Relaxed point defects in C5Be8Mg2 (I4/mmm)

Each is one defect in a periodic cell, named by the atoms that it adds and removes. Nearby atoms may have rearranged, and its site needn't be the most stable one. Unless it was free, the lattice is the bulk crystal's, which may come from another functional.

One interstitial Be atom (Be65C40Mg16, charge +2), loosely relaxed in r2SCAN:
121
Lattice="6.2125 -6.2125 0 6.2125 6.2125 0 4.6594 1.5531 11.881" pbc="T T T"
C 6.214 -0.001 0.004
C 9.319 3.106 0.004
C 6.213 6.212 0.004
C 9.32 -3.105 0.053
Be 7.663 -3.106 1.01
Be 9.322 -1.44 1.015
Be 3.107 1.443 1.019
Be 4.765 3.105 1.009
Be 6.198 -4.667 1.073
Be 4.653 -3.106 1.075
Be 3.107 -1.563 1.082
Be 6.198 -1.545 1.072
Be 1.544 -0.02 1.067
Be 4.669 -0.021 1.067
Be 7.758 0.019 1.067
Be 10.882 0.021 1.066
Be 6.231 1.545 1.073
Be 9.319 1.563 1.082
Be 7.773 3.106 1.076
Be 6.23 4.667 1.072
C 7.792 -4.635 2.145
Be 9.323 -3.099 2.144
C 7.794 -1.578 2.144
C 10.846 -1.578 2.145
C 4.635 1.577 2.145
C 4.665 -1.549 2.155
C 7.761 1.547 2.155
C 10.878 1.549 2.155
C 7.761 4.665 2.155
Be 7.681 -3.106 3.323
Be 6.201 -1.548 3.256
Be 9.319 -1.455 3.312
Be 4.668 -0.016 3.264
Be 7.759 0.015 3.265
Be 10.881 0.017 3.264
Be 3.106 1.459 3.31
Be 6.226 1.545 3.258
Be 12.413 1.549 3.256
Be 9.319 1.559 3.252
Be 4.749 3.105 3.322
Be 7.77 3.107 3.257
Be 10.867 3.106 3.259
Be 6.226 4.667 3.259
Be 9.318 4.654 3.253
Be 7.758 6.198 3.264
C 6.211 -3.105 4.348
C 9.323 -3.106 4.261
C 3.107 -0.003 4.348
C 6.214 -0.004 4.328
C 9.321 0.003 4.35
C 12.424 0.004 4.328
C 6.215 3.105 4.347
C 9.317 3.106 4.335
Mg 7.745 -4.681 5.131
Mg 4.652 -1.561 5.122
Mg 7.746 -1.53 5.13
Mg 10.899 -1.528 5.136
Mg 4.687 1.525 5.134
Mg 7.77 1.558 5.119
Mg 10.864 1.564 5.12
Mg 7.769 4.654 5.118
Mg 9.318 -3.107 6.807
Mg 6.213 0.004 6.798
Mg 9.319 0.009 6.795
Mg 12.423 -0.004 6.793
Mg 6.215 3.105 6.786
Mg 9.327 3.105 6.791
Mg 12.42 3.107 6.794
Mg 9.323 6.205 6.789
C 7.768 -1.554 7.534
C 10.869 -1.555 7.533
C 4.656 1.555 7.536
C 7.767 1.558 7.538
C 10.876 1.551 7.542
C 13.979 1.551 7.531
C 7.767 4.657 7.535
C 10.875 4.661 7.54
Be 9.317 -4.661 8.623
Be 7.766 -3.108 8.632
Be 10.872 -3.105 8.63
Be 6.212 -1.555 8.629
Be 9.318 -1.553 8.629
Be 12.428 -1.556 8.614
Be 4.661 -0.003 8.629
Be 7.768 0.003 8.633
Be 10.871 -0.001 8.63
Be 13.981 -0.005 8.622
Be 6.215 1.553 8.622
Be 9.32 1.553 8.624
Be 12.426 1.554 8.625
Be 7.768 3.107 8.625
Be 10.874 3.107 8.629
Be 9.319 4.657 8.617
C 9.32 -3.108 9.725
C 6.213 0.002 9.724
C 9.32 0 9.726
C 12.43 -0.004 9.727
C 6.215 3.11 9.729
C 9.317 3.109 9.731
C 12.426 3.105 9.725
C 9.316 6.209 9.729
Be 10.868 -3.111 10.784
Be 9.316 -1.554 10.795
Be 12.411 -1.554 10.771
Be 7.766 -0.004 10.792
Be 10.868 0.003 10.783
Be 13.979 0.014 10.768
Be 6.211 1.549 10.787
Be 9.323 1.549 10.788
Be 12.423 1.557 10.787
Be 15.535 1.556 10.787
Be 7.766 3.091 10.769
Be 10.877 3.102 10.784
Be 13.979 3.109 10.792
Be 9.336 4.659 10.771
Be 12.43 4.659 10.794
Be 10.877 6.216 10.783
C 10.863 -1.553 11.874
C 7.767 1.541 11.874
C 13.979 1.565 11.873
C 10.884 4.659 11.874

C in place of one Mg atom (Be64C41Mg15, charge +2), loosely relaxed in r2SCAN:
120
Lattice="6.2125 -6.2125 0 6.2125 6.2125 0 4.6594 1.5531 11.881" pbc="T T T"
C 6.22 -3.083 0.012
C 9.314 -3.087 0.005
Be 6.215 -4.642 1.095
Be 4.661 -3.091 1.112
Be 7.771 -3.089 1.145
Be 3.106 -1.549 1.087
Be 6.214 -1.536 1.102
Be 9.322 -1.54 1.091
Be 1.557 0.008 1.071
Be 4.657 0.013 1.079
Be 7.77 0.023 1.061
Be 10.868 0.015 1.061
Be 3.105 1.566 1.11
Be 6.21 1.561 1.082
Be 9.325 1.571 1.083
Be 4.651 3.119 1.098
Be 7.77 3.118 1.076
Be 6.212 4.663 1.058
C 7.773 -4.644 2.14
C 10.866 -1.552 2.123
C 7.771 1.556 2.145
C 10.867 1.572 2.131
C 7.772 4.657 2.12
C 4.658 -1.542 2.16
C 7.768 -1.537 2.16
C 4.655 1.555 2.154
Be 4.655 -0.008 3.234
Be 7.77 -0.007 3.224
Be 10.894 0.013 3.203
Be 12.425 1.541 3.222
Be 6.21 1.558 3.234
Be 4.655 3.111 3.249
Be 7.768 3.111 3.24
Be 6.211 4.679 3.169
Be 7.745 6.225 3.207
Be 7.766 -3.132 3.314
Be 6.213 -1.562 3.256
Be 9.333 -1.551 3.251
Be 3.066 1.56 3.276
Be 9.359 1.561 3.257
Be 10.874 3.084 3.296
Be 9.305 4.656 3.251
C 12.425 -0.011 4.179
C 9.331 -3.089 4.349
C 6.214 -0.002 4.343
C 6.208 3.093 4.327
C 9.309 3.117 4.343
C 6.214 -3.124 4.364
C 3.076 -0.001 4.356
C 9.347 0.002 4.353
Mg 10.969 -1.49 5.044
Mg 4.613 1.527 5.025
Mg 7.811 1.534 5.019
Mg 7.667 4.714 5.043
Mg 4.631 -1.55 5.08
Mg 7.791 -1.544 5.08
Mg 7.62 -4.806 5.192
Mg 11.007 1.418 5.181
Mg 6.222 2.824 6.649
Mg 9.273 -3.136 6.717
Mg 6.215 -0.031 6.738
Mg 9.36 3.08 6.718
Mg 12.426 3.13 6.742
Mg 9.312 0.04 6.77
Mg 9.326 6.242 6.766
C 12.409 -1.305 7.114
C 11.108 -1.477 7.396
C 7.502 4.746 7.372
C 7.814 -1.523 7.538
C 4.662 1.59 7.545
C 10.824 4.687 7.537
C 7.767 1.589 7.553
C 10.829 1.601 7.562
C 14.023 1.6 7.561
Be 12.427 1.541 8.465
Be 9.312 -4.622 8.606
Be 7.766 -3.12 8.619
Be 4.665 0.043 8.619
Be 7.765 0.038 8.628
Be 10.921 0.155 8.63
Be 13.929 0.154 8.627
Be 6.214 1.535 8.631
Be 9.329 1.59 8.613
Be 10.878 3.087 8.619
Be 10.896 -3.196 8.693
Be 6.215 -1.545 8.65
Be 7.742 3.012 8.702
Be 9.167 -1.528 8.757
Be 9.495 4.683 8.768
Be 12.428 -1.527 8.892
C 9.364 -3.055 9.7
C 6.212 0.027 9.703
C 9.343 0.005 9.691
C 12.426 0.013 9.713
C 6.214 3.138 9.714
C 12.426 3.13 9.698
C 9.276 3.159 9.701
C 9.298 6.216 9.685
Be 10.871 -3.075 10.831
Be 7.762 0.01 10.803
Be 10.874 0.022 10.809
Be 13.977 0.021 10.803
Be 6.214 1.556 10.813
Be 9.318 1.571 10.804
Be 12.428 1.582 10.761
Be 15.534 1.571 10.794
Be 7.768 3.137 10.839
Be 10.885 3.136 10.795
Be 13.968 3.136 10.794
Be 9.298 4.68 10.848
Be 12.428 4.676 10.797
Be 10.879 6.224 10.79
Be 9.339 -1.531 10.85
Be 12.427 -1.522 10.926
C 13.985 1.574 11.848
C 10.873 -4.645 11.852
C 7.771 -1.535 11.857
C 7.768 1.567 11.858
C 10.865 1.576 11.854
C 10.867 4.674 11.859

C in place of one Mg atom (Be64C41Mg15, charge -2), loosely relaxed in r2SCAN:
120
Lattice="6.2125 -6.2125 0 6.2125 6.2125 0 4.6594 1.5531 11.881" pbc="T T T"
C 3.123 -3.097 0.025
C 6.22 -3.104 0.005
C 3.127 -0.015 0.029
C 6.219 -0.004 0.01
C 6.211 3.111 0.026
C 6.211 6.2 0.021
Be 7.782 -3.108 1.041
Be 7.773 -0.004 1.043
Be 6.222 -4.654 1.085
Be 4.661 -3.106 1.11
Be 3.122 -1.564 1.113
Be 6.226 -1.558 1.111
Be 9.323 -1.559 1.081
Be 1.569 -0.005 1.082
Be 4.665 -0.007 1.107
Be 10.873 -0.005 1.073
Be 3.117 1.559 1.096
Be 6.218 1.552 1.105
Be 9.326 1.558 1.101
Be 4.664 3.111 1.098
Be 7.778 3.108 1.104
Be 6.215 4.654 1.091
C 7.79 -4.647 2.125
C 10.865 -1.562 2.143
C 10.87 1.56 2.143
C 7.788 4.644 2.141
C 4.672 -1.559 2.181
C 7.77 -1.557 2.155
C 4.668 1.555 2.172
C 7.768 1.555 2.164
Be 7.781 0 3.239
Be 10.91 -0.001 3.214
Be 12.441 1.533 3.217
Be 6.227 4.679 3.222
Be 7.767 6.21 3.21
Be 7.781 -3.135 3.265
Be 6.212 -1.569 3.255
Be 9.346 -1.554 3.279
Be 4.659 -0.002 3.277
Be 3.096 1.56 3.28
Be 6.21 1.566 3.255
Be 9.347 1.554 3.289
Be 4.655 3.148 3.309
Be 7.779 3.137 3.29
Be 10.872 3.064 3.315
Be 9.308 4.65 3.292
C 12.469 0.001 4.135
C 9.315 -3.106 4.345
C 9.319 -0.001 4.344
C 6.217 -3.135 4.364
C 3.109 -0.001 4.354
C 6.215 -0.002 4.352
C 6.213 3.134 4.368
C 9.316 3.101 4.352
Mg 4.652 -1.584 5.108
Mg 7.766 -1.576 5.072
Mg 4.649 1.581 5.107
Mg 7.762 1.567 5.079
Mg 7.671 -4.775 5.185
Mg 11.018 -1.335 5.237
Mg 11.023 1.333 5.238
Mg 7.664 4.783 5.195
Mg 9.308 -3.1 6.754
Mg 6.208 -0.001 6.799
Mg 9.196 -0.001 6.758
Mg 6.232 3.061 6.813
Mg 9.311 3.097 6.752
Mg 12.444 3.146 6.815
Mg 9.337 6.211 6.785
C 11.345 0 7.005
C 10.772 -1.532 7.538
C 10.773 1.534 7.534
C 14.044 1.584 7.524
C 7.833 4.623 7.523
C 7.746 -1.546 7.567
C 7.747 1.542 7.567
C 4.675 1.584 7.552
C 10.89 4.628 7.553
Be 12.438 -1.051 8.017
Be 12.434 1.052 8.032
Be 9.345 -4.616 8.62
Be 14.064 -0.002 8.603
Be 9.346 4.61 8.622
Be 7.726 -3.168 8.669
Be 10.946 -3.029 8.727
Be 6.213 -1.572 8.677
Be 9.259 -1.576 8.659
Be 4.668 -0.002 8.67
Be 7.733 -0.002 8.657
Be 6.213 1.566 8.674
Be 9.265 1.57 8.659
Be 10.947 3.021 8.73
Be 7.726 3.161 8.668
Be 10.821 -0.02 8.79
C 9.311 -0.002 9.75
C 12.427 -0.003 9.681
C 9.336 6.211 9.726
C 9.336 -3.098 9.752
C 6.213 -0.002 9.756
C 6.225 3.016 9.793
C 9.336 3.092 9.753
C 12.438 3.19 9.796
Be 12.442 -1.589 10.653
Be 12.443 1.584 10.654
Be 10.904 -3.126 10.825
Be 9.337 -1.565 10.834
Be 7.778 -0.005 10.827
Be 13.962 -0.005 10.776
Be 6.222 1.529 10.823
Be 9.337 1.559 10.833
Be 15.53 1.558 10.805
Be 7.756 3.084 10.814
Be 10.904 3.122 10.832
Be 13.968 3.126 10.817
Be 9.318 4.65 10.814
Be 12.433 4.677 10.83
Be 10.872 6.209 10.813
Be 10.912 -0.002 10.856
C 13.983 1.552 11.872
C 7.776 4.659 11.865

C in place of one Mg atom (Be64C41Mg15, charge -4), loosely relaxed in r2SCAN:
120
Lattice="6.2125 -6.2125 0 6.2125 6.2125 0 4.6594 1.5531 11.881" pbc="T T T"
C 3.112 -3.098 0.029
C 3.12 -0.003 0.042
C 6.216 6.202 0.02
Be 7.781 -3.099 1.009
Be 9.325 -1.552 1.017
Be 7.779 0.011 1.037
Be 4.668 3.115 1.019
Be 6.227 -4.646 1.099
Be 4.661 -3.094 1.143
Be 3.124 -1.55 1.14
Be 6.229 -1.549 1.095
Be 1.572 0.007 1.091
Be 4.668 0.002 1.09
Be 10.883 0 1.064
Be 3.112 1.559 1.062
Be 6.234 1.557 1.059
Be 9.324 1.564 1.105
Be 7.788 3.109 1.096
Be 6.226 4.664 1.058
C 7.789 -4.635 2.096
C 7.765 -1.551 2.102
C 10.872 -1.566 2.099
C 4.673 1.547 2.101
C 7.773 1.551 2.107
C 10.884 1.576 2.127
C 7.796 4.659 2.124
C 4.686 -1.542 2.17
Be 9.281 -1.537 3.129
Be 4.688 3.055 3.132
Be 7.779 -3.12 3.207
Be 6.222 -1.558 3.247
Be 7.795 0.033 3.201
Be 10.898 0.079 3.203
Be 3.1 1.555 3.213
Be 6.262 1.572 3.206
Be 12.436 1.557 3.248
Be 6.293 4.669 3.172
Be 7.782 6.206 3.242
Be 4.669 -0.002 3.25
Be 9.379 1.571 3.313
Be 7.795 3.151 3.314
Be 10.88 3.033 3.388
Be 9.267 4.652 3.358
C 12.472 0.02 4.083
C 9.315 -3.121 4.217
C 9.309 0.004 4.23
C 6.236 3.078 4.227
C 6.262 -3.103 4.346
C 3.124 0.038 4.331
C 6.234 0.011 4.317
C 9.326 3.112 4.321
Mg 10.807 -1.638 4.755
Mg 7.819 -4.619 5.139
Mg 4.662 -1.554 5.099
Mg 7.823 -1.541 5.065
Mg 4.669 1.598 5.057
Mg 7.821 1.557 5.097
Mg 7.176 4.97 5.504
Mg 11.323 0.846 5.622
C 11.252 -1.263 6.578
Mg 9.317 3.097 6.676
Mg 9.335 6.211 6.743
Mg 9.503 -2.937 6.814
Mg 9.38 -0.099 6.839
Mg 6.243 0.023 6.783
Mg 6.154 3.066 6.789
Mg 12.429 3.128 6.76
C 14.032 1.61 7.523
C 10.899 4.682 7.536
C 7.792 -1.53 7.57
C 4.679 1.594 7.56
C 7.755 1.564 7.566
C 10.81 1.601 7.639
C 7.856 4.647 7.584
C 10.767 -1.53 8.012
Be 12.392 -1.109 8.048
Be 12.422 1.452 8.466
Be 9.338 -4.608 8.602
Be 7.777 -3.12 8.621
Be 6.229 -1.549 8.639
Be 4.67 0.024 8.627
Be 14.008 0.034 8.559
Be 9.295 1.616 8.629
Be 10.868 3.096 8.636
Be 9.33 4.648 8.617
Be 7.768 0.035 8.664
Be 6.228 1.587 8.676
Be 7.727 3.182 8.654
Be 10.93 -3.036 8.809
Be 9.269 -1.536 8.782
Be 10.812 0.053 8.784
C 6.218 -0.006 9.746
C 12.461 0.064 9.701
C 12.44 3.149 9.736
C 9.343 6.234 9.717
C 9.308 -3.117 9.815
C 9.275 0.043 9.831
C 6.24 3 9.834
C 9.323 3.125 9.767
Be 12.443 -1.565 10.633
Be 13.976 0.02 10.737
Be 12.448 1.586 10.72
Be 7.782 0.015 10.848
Be 10.883 0.017 10.838
Be 6.235 1.533 10.835
Be 9.314 1.57 10.827
Be 15.529 1.563 10.801
Be 7.754 3.097 10.801
Be 10.881 3.12 10.781
Be 13.99 3.113 10.812
Be 9.312 4.664 10.774
Be 12.439 4.671 10.803
Be 10.876 6.217 10.781
Be 10.905 -3.124 10.856
Be 9.325 -1.551 10.88
C 7.777 4.676 11.841
C 10.882 -1.54 11.879
C 10.888 1.563 11.872
C 13.987 1.555 11.874
C 10.881 4.67 11.866

C in place of one Mg atom (Be64C41Mg15, charge +1, atomic moments summing to 0.5 μB), loosely relaxed in r2SCAN:
120
Lattice="6.2125 -6.2125 0 6.2125 6.2125 0 4.6594 1.5531 11.881" pbc="T T T"
C 6.218 -3.082 0.008
C 9.315 -3.087 0.002
Be 6.214 -4.641 1.088
Be 4.659 -3.089 1.105
Be 7.771 -3.087 1.126
Be 3.106 -1.548 1.092
Be 6.214 -1.536 1.096
Be 9.321 -1.541 1.092
Be 1.557 0.009 1.073
Be 4.656 0.011 1.078
Be 7.771 0.019 1.061
Be 10.869 0.015 1.064
Be 3.105 1.567 1.102
Be 6.211 1.561 1.081
Be 9.323 1.571 1.08
Be 4.652 3.118 1.096
Be 7.769 3.116 1.08
Be 6.212 4.664 1.063
C 7.774 -4.641 2.135
C 10.865 -1.553 2.124
C 7.771 1.556 2.145
C 10.865 1.573 2.129
C 7.773 4.657 2.122
C 4.658 -1.543 2.159
C 7.768 -1.539 2.159
C 4.655 1.555 2.153
Be 4.651 -0.008 3.235
Be 7.775 -0.008 3.227
Be 10.889 0.01 3.211
Be 12.426 1.549 3.217
Be 6.211 1.56 3.236
Be 6.212 4.679 3.177
Be 7.749 6.222 3.217
Be 7.769 -3.124 3.301
Be 6.213 -1.559 3.257
Be 9.346 -1.551 3.269
Be 3.068 1.562 3.268
Be 9.356 1.563 3.256
Be 4.657 3.12 3.265
Be 7.768 3.12 3.257
Be 10.87 3.09 3.291
Be 9.291 4.658 3.27
C 12.424 0.005 4.166
C 6.213 -0.001 4.344
C 6.213 3.091 4.322
C 9.311 3.115 4.347
C 6.214 -3.115 4.359
C 9.328 -3.095 4.351
C 3.076 0 4.355
C 9.349 0.001 4.352
Mg 4.608 1.525 5.025
Mg 7.819 1.527 5.02
Mg 4.633 -1.55 5.079
Mg 7.791 -1.546 5.078
Mg 11.023 -1.463 5.11
Mg 7.613 4.746 5.111
Mg 7.626 -4.784 5.18
Mg 11.005 1.435 5.174
Mg 6.215 2.801 6.649
Mg 9.285 -3.13 6.717
Mg 9.351 3.083 6.717
Mg 6.214 -0.025 6.75
Mg 9.323 0.035 6.768
Mg 12.425 3.121 6.756
Mg 9.316 6.24 6.765
C 12.418 -1.337 6.986
C 7.819 -1.523 7.539
C 11.084 -1.511 7.472
C 4.661 1.588 7.546
C 7.541 4.704 7.465
C 10.82 4.688 7.539
C 7.765 1.589 7.55
C 10.828 1.596 7.557
C 14.024 1.596 7.557
Be 12.426 1.53 8.47
Be 9.315 -4.621 8.606
Be 7.775 -3.112 8.619
Be 6.213 -1.545 8.645
Be 4.656 0.033 8.623
Be 7.772 0.03 8.629
Be 10.923 0.121 8.621
Be 13.928 0.119 8.619
Be 6.214 1.542 8.641
Be 9.324 1.591 8.61
Be 10.867 3.098 8.619
Be 10.9 -3.154 8.684
Be 9.244 -1.527 8.729
Be 7.738 3.059 8.688
Be 9.407 4.684 8.734
Be 12.426 -1.527 8.816
C 9.354 -3.061 9.711
C 6.212 0.024 9.708
C 9.337 0.011 9.701
C 12.426 0.012 9.713
C 6.213 3.134 9.731
C 12.426 3.131 9.699
C 9.286 3.152 9.712
C 9.303 6.223 9.697
Be 10.873 -3.079 10.823
Be 9.334 -1.531 10.839
Be 7.764 0.011 10.802
Be 10.876 0.022 10.801
Be 13.975 0.021 10.798
Be 6.214 1.559 10.814
Be 9.318 1.572 10.8
Be 12.427 1.582 10.758
Be 15.533 1.572 10.793
Be 7.765 3.133 10.828
Be 10.882 3.134 10.791
Be 13.97 3.135 10.791
Be 9.303 4.68 10.838
Be 12.428 4.677 10.797
Be 10.875 6.225 10.791
Be 12.426 -1.527 10.889
C 10.872 -4.646 11.86
C 7.769 -1.535 11.861
C 7.769 1.565 11.864
C 10.868 1.574 11.858
C 13.981 1.573 11.852
C 10.87 4.673 11.863

C in place of one Mg atom (Be64C41Mg15, charge -3, atomic moments summing to 0.6 μB), relaxed in r2SCAN:
120
Lattice="6.2125 -6.2125 0 6.2125 6.2125 0 4.6594 1.5531 11.881" pbc="T T T"
C 3.105 -3.087 0.006
C 6.208 -3.089 0.016
C 9.328 0.024 0.012
Be 9.324 -1.529 1.044
Be 6.215 1.574 1.045
Be 4.659 3.126 1.017
Be 7.771 3.126 1.045
Be 6.209 4.683 1.035
Be 6.214 -4.635 1.136
Be 7.763 -3.087 1.072
Be 3.11 -1.53 1.079
Be 6.208 -1.529 1.1
Be 1.554 0.027 1.058
Be 4.657 0.026 1.07
Be 7.768 0.027 1.06
Be 10.868 0.018 1.122
Be 3.106 1.574 1.051
Be 9.316 1.577 1.115
Be 4.656 -3.079 1.16
C 7.775 -4.635 2.099
C 10.873 -1.551 2.105
C 4.661 -1.514 2.146
C 7.751 -1.529 2.09
C 4.661 1.563 2.088
C 7.753 1.579 2.093
C 7.778 4.684 2.084
C 10.873 1.594 2.18
Be 9.263 -1.507 3.148
Be 4.658 3.088 3.125
Be 6.265 4.708 3.146
Be 7.76 -3.082 3.213
Be 6.219 -1.54 3.246
Be 4.661 0.028 3.235
Be 7.764 0.035 3.208
Be 3.092 1.581 3.191
Be 6.224 1.582 3.189
Be 7.769 3.134 3.203
Be 9.312 4.673 3.237
Be 7.765 6.248 3.209
Be 9.341 1.587 3.334
Be 12.4 1.586 3.344
Be 10.872 0.186 3.362
Be 10.872 3.043 3.424
C 9.299 -3.111 4.197
C 9.244 0.013 4.22
C 12.499 0.014 4.222
C 6.231 3.104 4.201
C 6.263 -3.04 4.318
C 3.117 0.037 4.304
C 6.203 0.037 4.305
C 9.269 3.174 4.312
Mg 10.868 -1.568 4.736
Mg 7.805 -4.619 5.064
Mg 4.661 -1.5 5.077
Mg 7.823 -1.534 5.089
Mg 4.661 1.643 5.05
Mg 7.723 1.597 5.059
Mg 7.712 4.68 5.086
Mg 9.502 0.134 6.546
Mg 12.237 0.132 6.539
C 10.863 -1.487 6.599
Mg 9.418 3.02 6.647
Mg 6.24 0.03 6.747
Mg 12.337 3.024 6.656
Mg 6.126 3.2 6.749
Mg 9.297 6.245 6.748
Mg 9.394 -3.017 6.756
C 7.783 1.574 7.513
C 13.965 1.578 7.517
C 7.734 4.681 7.542
C 10.873 4.668 7.499
C 7.797 -1.533 7.551
C 4.66 1.597 7.567
C 10.875 1.545 7.666
C 10.876 -1.552 8.018
Be 9.302 -4.636 8.621
Be 7.754 -3.09 8.59
Be 6.234 -1.554 8.579
Be 4.66 0.026 8.61
Be 7.809 0.018 8.578
Be 13.939 0.021 8.569
Be 6.232 1.578 8.611
Be 9.331 1.557 8.621
Be 12.418 1.557 8.622
Be 7.781 3.122 8.571
Be 10.873 3.097 8.631
Be 9.299 4.657 8.569
Be 12.466 -1.514 8.738
Be 10.872 -3.122 8.788
Be 9.284 -1.521 8.752
Be 10.878 0.043 8.774
C 6.214 0.02 9.708
C 9.314 3.131 9.716
C 12.433 3.131 9.727
C 9.319 6.233 9.702
C 9.291 -3.115 9.792
C 9.289 0.035 9.797
C 12.459 0.039 9.798
C 6.241 3.099 9.784
Be 9.316 4.681 10.748
Be 12.44 -1.534 10.835
Be 7.767 0.026 10.793
Be 10.87 0.027 10.848
Be 13.985 0.029 10.778
Be 6.228 1.574 10.798
Be 9.307 1.571 10.799
Be 12.44 1.573 10.802
Be 15.52 1.579 10.818
Be 7.77 3.117 10.776
Be 10.871 3.128 10.768
Be 13.982 3.119 10.807
Be 12.43 4.679 10.768
Be 10.869 6.235 10.76
Be 10.868 -3.097 10.862
Be 9.306 -1.535 10.867
C 10.87 4.683 11.835
C 10.867 -4.643 11.879
C 13.988 -1.532 11.858
C 7.768 1.574 11.875
C 10.87 1.582 11.864

C in place of one Be atom (Be63C41Mg16, charge +2), loosely relaxed in r2SCAN:
120
Lattice="6.2125 -6.2125 0 6.2125 6.2125 0 4.6594 1.5531 11.881" pbc="T T T"
C 6.212 -3.111 -0.001
C 3.095 0.015 0.02
C 6.211 0 0.008
C 9.329 0.014 0.022
C 3.096 3.09 0.022
C 6.212 3.104 0.008
C 9.328 3.09 0.022
Be 6.211 -4.661 1.038
Be 3.193 1.553 1.022
Be 9.239 1.553 1.029
Be 4.678 -3.104 1.078
Be 7.745 -3.104 1.079
Be 3.106 -1.554 1.084
Be 6.212 -1.551 1.062
Be 9.318 -1.554 1.086
Be 1.533 -0.002 1.077
Be 4.665 -0.015 1.082
Be 7.759 -0.014 1.085
Be 10.89 -0.003 1.077
Be 6.212 1.553 1.068
Be 4.666 3.12 1.082
Be 7.759 3.119 1.083
Be 6.213 4.656 1.061
C 7.619 -4.659 2.247
C 4.656 -1.556 2.152
C 7.769 -1.555 2.152
C 10.867 -1.552 2.151
C 4.643 1.552 2.168
C 7.779 1.552 2.17
C 11.009 1.552 2.241
C 7.77 4.661 2.15
Be 7.802 -3.079 3.236
Be 6.212 -1.592 3.19
Be 9.318 -1.553 3.241
Be 10.836 -0.026 3.233
Be 6.211 1.554 3.235
Be 10.836 3.132 3.235
Be 6.212 4.698 3.186
Be 9.319 4.658 3.24
Be 7.802 6.185 3.233
Be 4.655 -0.015 3.258
Be 7.768 -0.015 3.26
Be 3.098 1.553 3.269
Be 9.327 1.554 3.269
C 12.427 1.553 3.266
Be 4.655 3.121 3.259
Be 7.77 3.121 3.258
C 6.214 -3.278 4.17
C 12.425 0.169 4.168
C 9.302 -3.101 4.341
C 3.09 -0.007 4.339
C 9.334 -0.006 4.338
C 9.334 3.111 4.34
C 6.211 -0.055 4.358
C 6.212 3.161 4.357
Mg 7.784 -4.662 5.114
Mg 10.84 -1.565 5.114
Mg 4.627 -1.543 5.114
Mg 7.798 -1.539 5.116
Mg 4.657 1.553 5.117
Mg 7.766 1.554 5.119
Mg 10.852 1.552 5.111
Mg 7.797 4.646 5.114
Mg 9.32 -3.113 6.803
Mg 6.214 -0.015 6.782
Mg 9.317 0.005 6.805
Mg 12.425 0.03 6.829
Mg 6.214 3.12 6.779
Mg 9.319 3.099 6.805
Mg 12.422 3.077 6.831
Mg 9.318 6.219 6.806
C 7.763 -1.565 7.531
C 10.875 -1.542 7.533
C 4.662 1.551 7.534
C 7.764 1.552 7.535
C 10.87 1.552 7.548
C 13.979 1.554 7.546
C 7.763 4.67 7.531
C 10.873 4.651 7.535
Be 9.323 -4.661 8.63
Be 7.77 -3.109 8.637
Be 10.878 -3.109 8.624
Be 6.213 -1.556 8.629
Be 9.317 -1.554 8.627
Be 12.426 -1.553 8.627
Be 4.665 0 8.632
Be 7.761 0 8.634
Be 10.868 0.002 8.642
Be 13.983 0.001 8.645
Be 6.213 1.552 8.617
Be 9.313 1.552 8.633
Be 7.76 3.104 8.624
Be 10.868 3.104 8.64
Be 9.317 4.658 8.63
Be 12.425 1.553 8.652
C 9.322 -3.105 9.721
C 6.215 -0.005 9.73
C 9.313 0 9.733
C 12.427 0.002 9.737
C 6.212 3.108 9.719
C 9.314 3.107 9.727
C 12.426 3.105 9.733
C 9.318 6.209 9.733
Be 10.872 -3.106 10.772
Be 9.322 -1.557 10.797
Be 12.422 -1.555 10.797
Be 7.764 -0.003 10.798
Be 10.871 -0.001 10.791
Be 13.977 -0.002 10.803
Be 6.21 1.555 10.792
Be 9.32 1.558 10.798
Be 12.421 1.557 10.806
Be 15.536 1.555 10.797
Be 7.758 3.107 10.774
Be 10.871 3.105 10.794
Be 13.984 3.106 10.78
Be 9.324 4.653 10.797
Be 12.421 4.652 10.799
Be 10.872 6.21 10.785
C 10.872 -4.656 11.877
